Relaxed crystal structures

RbBeP (P63/mmc), relaxed in LAK:
{"group": "P6_3/mmc", "cell": {"a": 3.773, "c": 10.974}, "sites": [["Rb", "2a", 0, 0, 0], ["Be", "2c", "1/3", "2/3", 0.25], ["P", "2d", "1/3", "2/3", 0.75]]}

KZnP (P63/mmc), relaxed in LAK:
{"group": "P6_3/mmc", "cell": {"a": 4.111, "c": 10.085}, "sites": [["K", "2a", 0, 0, 0], ["Zn", "2c", "1/3", "2/3", 0.25], ["P", "2d", "1/3", "2/3", 0.75]]}

NaZnP (P4/nmm), relaxed in LAK:
{"group": "P4/nmm", "origin": 2, "cell": {"a": 4.064, "c": 6.838}, "sites": [["Na", "2c", 0.25, 0.25, 0.6426], ["Zn", "2a", 0.75, 0.25, 0], ["P", "2c", 0.25, 0.25, 0.2141]]}

NaBeP (P4/nmm), relaxed in LAK:
{"group": "P4/nmm", "origin": 2, "cell": {"a": 3.755, "c": 6.604}, "sites": [["Na", "2c", 0.25, 0.25, 0.649], ["Be", "2a", 0.75, 0.25, 0], ["P", "2c", 0.25, 0.25, 0.1907]]}

Na3AlP2 (Ibam), relaxed in LAK:
{"group": "Ibam", "cell": {"a": 6.762, "b": 13.139, "c": 5.963}, "sites": [["Al", "4a", 0, 0, 0.25], ["Na", "4b", 0.5, 0, 0.25], ["Na", "8j", 0.3186, 0.3075, 0], ["P", "8j", 0.1983, 0.1017, 0]]}

Na2Be4SiP2 (I4/mmm), relaxed in LAK:
{"group": "I4/mmm", "cell": {"a": 3.758, "c": 18.432}, "sites": [["Si", "2a", 0, 0, 0], ["Be", "8g", 0, 0.5, 0.0718], ["P", "4e", 0, 0, 0.3607], ["Na", "4e", 0, 0, 0.1957]]}

Be2Si (Fm-3m), relaxed in LAK:
{"group": "Fm-3m", "cell": {"a": 5.284}, "sites": [["Si", "4a", 0, 0, 0], ["Be", "8c", 0.25, 0.25, 0.25]]}

NaBeP (F-43m), relaxed in LAK:
{"group": "F-43m", "cell": {"a": 5.62}, "sites": [["P", "4a", 0, 0, 0], ["Na", "4b", 0.5, 0.5, 0.5], ["Be", "4c", 0.25, 0.25, 0.25]]}

NaBeP (Pnma), relaxed in LAK:
{"group": "Pnma", "cell": {"a": 6.809, "b": 3.844, "c": 6.702}, "sites": [["Na", "4c", -0.0031, 0.25, 0.6728], ["Be", "4c", 0.1433, 0.25, 0.0733], ["P", "4c", 0.3054, 0.25, 0.3966]]}

NaBeP (P63/mmc), relaxed in LAK:
{"group": "P6_3/mmc", "cell": {"a": 3.682, "c": 8.663}, "sites": [["Na", "2a", 0, 0, 0], ["Be", "2c", "1/3", "2/3", 0.25], ["P", "2d", "1/3", "2/3", 0.75]]}

NaBeP (P-6m2), relaxed in LAK:
{"group": "P-6m2", "cell": {"a": 3.671, "c": 4.436}, "sites": [["Na", "1a", 0, 0, 0], ["Be", "1d", "1/3", "2/3", 0.5], ["P", "1f", "2/3", "1/3", 0.5]]}
